Relaxed surfaces of Mn2PO5 (C2/c)

Miller indices refer to the conventional cell with roughly a = 8.0 Å, b = 7.6 Å, c = 7.1 Å, beta = 120.9°. A slab's termination, or an adsorbate's site, needn't be the most stable one. Unless it was free, the lattice is the bulk crystal's, which may come from another functional.

A (001) slab (8 Mn, 20 O and 4 P atoms, net moment 3.2 μB), relaxed in r2SCAN with the first 15 atoms held:
32
Lattice="5.5051 0 0 -0.3723 5.4925 0 0 0 27.2941" pbc="T T F"
O 2.256 0.505 11.08
Mn 3.555 1.822 11.677
Mn 3.369 4.568 11.677
O 4.855 3.139 12.275
O 1.913 3.199 12.416
O 3.707 0.672 13.19
P 0.602 3.24 13.19
O 0.471 4.546 13.963
O 0.585 1.984 14.104
Mn 2.112 0.599 14.702
Mn 4.864 0.599 14.702
O 3.266 4.706 15.3
O 3.38 2.144 15.441
O 0.517 0.525 16.215
P 3.25 3.45 16.215
O 0.766 3.223 7.416
Mn 1.973 3.045 8.684
Mn 4.886 2.993 8.683
O 0.954 1.383 9.129
O 0.74 4.363 9.684
O 3.442 2.933 9.99
P 0.985 0.303 10.218
O 5.181 0.419 10.988
O 1.808 3.45 16.781
O 4.425 3.563 17.209
Mn 0.889 4.895 17.64
Mn 5.294 1.871 17.759
O 3.729 0.943 18.321
O 1.271 1.04 18.667
O 1.968 4.548 19.118
P 2.667 0.581 19.407
O 2.863 1.048 20.763

A (100) slab (16 Mn, 40 O and 8 P atoms, net moment 8 μB), relaxed in r2SCAN:
64
Lattice="7.0314 0 0 0 7.5175 0 0 0 28.1222" pbc="T T F"
O 5.532 4.164 7.592
Mn 4.643 2.423 7.695
O 2.662 2.884 7.678
O 0.488 1.908 8.555
O 5.053 0.773 8.733
O 3.868 5.637 8.714
O 1.545 6.853 8.82
Mn 6.892 0.176 8.943
P 1.839 2.572 8.917
P 5.184 4.868 8.9
Mn 3.302 7.36 9.077
O 6.288 5.878 9.309
O 2.69 1.52 9.731
O 1.638 3.714 9.906
O 5.071 3.812 10.026
Mn 1.031 5.621 10.419
Mn 4.467 1.833 10.765
O 0.4 0.135 11.098
O 4.121 7.307 11.124
O 2.577 5.61 12.01
O 6.081 1.921 12.119
O 0.273 4.514 12.246
P 0.284 0.998 12.338
Mn 2.029 3.784 12.279
Mn 5.553 3.768 12.329
O 3.788 3.047 12.358
P 3.799 6.498 12.373
O 1.493 1.95 12.565
O 4.975 5.555 12.744
O 0.177 0.142 13.593
O 3.552 7.401 13.57
Mn 6.688 5.648 14.015
Mn 2.978 1.889 14.108
O 2.457 3.9 14.529
O 6.114 3.642 14.552
O 4.691 1.797 15.379
O 1.141 5.709 15.557
P 5.866 2.739 15.749
Mn 0.605 0.026 15.843
Mn 4.112 0.009 15.793
P 2.35 4.757 15.784
O 5.877 6.806 15.764
O 2.361 0.756 15.876
O 3.584 5.679 16.003
O 0.057 1.851 16.112
O 5.544 3.548 16.998
O 2.234 3.894 17.025
Mn 5.198 5.592 17.357
Mn 1.603 1.862 17.704
O 4.594 0.053 18.096
O 0.996 7.473 18.216
O 6.975 5.279 18.391
O 3.377 2.12 18.813
Mn 6.363 3.601 19.045
P 4.481 1.109 19.222
Mn 2.774 3.934 19.179
P 0.795 6.331 19.205
O 1.089 3.094 19.302
O 5.797 1.878 19.408
O 4.612 4.532 19.389
O 2.146 5.667 19.567
Mn 5.022 6.182 20.427
O 7.003 6.643 20.444
O 4.134 0.405 20.53

A (10-1) slab (16 Mn, 40 O and 8 P atoms), relaxed in r2SCAN:
64
Lattice="7.5164 0 0 0 7.5175 0 0 0 27.2291" pbc="T T F"
O 5.179 6.008 7.251
O 1.162 5.076 7.369
Mn 0.931 6.947 7.744
O 6.667 0.065 8.519
O 3.016 3.845 8.536
P 5.354 6.654 8.553
P 1.688 4.522 8.693
O 1.637 0.933 8.82
Mn 3.898 2.147 8.83
O 5.793 2.736 8.876
O 4.223 0.115 9.009
Mn 7.426 1.786 8.989
O 0.64 3.562 9.337
O 1.736 5.748 9.686
O 5.566 5.668 9.763
Mn 2.575 0.051 10.287
Mn 6.266 3.819 10.319
O 3.088 1.906 10.81
O 6.848 1.958 11.005
O 4.443 3.8 11.523
O 0.836 0.12 11.655
O 3.417 6.649 11.718
O 6.855 4.81 11.839
Mn 5.145 5.728 11.8
Mn 1.409 5.664 11.899
P 3.293 2.882 11.987
P 7.145 0.947 12.123
O 2.041 3.733 12.275
O 5.94 0.018 12.37
O 3.62 2.057 13.239
O 7.413 1.753 13.401
Mn 4.18 0.068 13.617
Mn 0.289 3.826 13.612
O 4.573 5.511 13.828
O 0.85 5.816 13.99
O 6.046 3.777 14.859
O 2.428 7.491 14.954
P 4.841 4.706 15.106
P 1.176 6.64 15.242
Mn 3.061 1.906 15.33
O 5.131 1.051 15.391
Mn 6.841 1.97 15.429
O 1.052 2.89 15.511
O 3.633 3.878 15.575
O 0.026 0.041 15.706
O 5.137 5.717 16.224
O 1.382 5.665 16.419
Mn 5.719 0.06 16.911
Mn 1.894 3.81 16.942
O 6.42 1.909 17.466
O 2.733 1.989 17.543
O 3.829 7.32 17.892
O 0.246 3.874 18.22
Mn 4.56 5.545 18.24
O 2.833 4.692 18.409
Mn 0.571 5.906 18.4
O 6.192 6.495 18.353
P 2.781 0.764 18.536
O 1.453 0.086 18.693
P 6.632 2.895 18.676
O 5.319 3.824 18.71
Mn 3.538 3.188 19.485
O 3.307 1.317 19.86
O 6.806 2.249 19.978

A (021) slab (16 Mn, 40 O and 8 P atoms, net moment 4 μB), relaxed in r2SCAN with the first 26 atoms held:
64
Lattice="7.1358 0 0 -0.4943 8.029 0 0 0 27.0507" pbc="T T F"
O 3.431 3.751 11.588
O 6.545 7.932 11.637
O 5.748 4.842 11.757
P 2.218 2.829 11.894
Mn 0.227 5.839 11.929
Mn 3.795 5.839 11.929
P 5.867 0.819 11.964
O 1.842 6.836 12.102
O 1.046 3.746 12.221
O 4.159 7.927 12.27
O 2.479 1.857 13.038
O 6.101 1.681 13.235
Mn 6.497 3.771 13.525
Mn 2.682 7.785 13.525
O -0.243 5.86 13.815
O 3.379 5.685 14.013
O 4.812 3.796 14.83
O 1.204 7.644 14.781
O 4.015 0.705 14.949
Mn 2.062 1.703 15.122
Mn 5.63 1.703 15.122
P -0.009 6.722 15.087
P 3.639 4.712 15.156
O 0.11 2.7 15.294
O 5.954 7.639 15.414
O 2.427 3.79 15.462
O 3.439 6.461 7.289
O 0.102 5.64 7.58
Mn -0.266 7.522 7.808
O 5.45 0.142 8.321
O 0.593 1.364 8.277
O 1.761 3.968 8.532
P 3.663 7.195 8.541
Mn 2.409 2.14 8.64
Mn 5.962 1.931 8.704
O 2.963 0.206 8.843
P 0.521 4.8 8.778
O 4.225 2.726 8.867
O 6.491 3.789 9.14
O 3.912 6.393 9.822
O 0.636 5.798 9.976
Mn 4.936 3.798 10.354
Mn 1.273 7.967 10.532
O 1.94 1.977 10.648
O 5.628 1.791 10.822
O 0.296 5.805 16.259
O 3.878 5.574 16.4
Mn 0.837 3.852 16.573
Mn 4.231 7.644 16.702
O 5.208 1.714 17.113
O 1.886 1.151 17.406
O 6.317 3.887 17.636
O 2.802 7.218 18.2
P 5.433 2.724 18.284
O 1.612 4.585 18.311
Mn 3.486 5.345 18.399
Mn -0.287 5.593 18.366
P 2.087 0.116 18.56
O 4.045 3.455 18.554
O 5.125 6.051 18.676
O 0.371 7.258 18.824
Mn 2.064 2.733 18.998
O 6.107 2.185 19.473
O 2.376 0.971 19.791
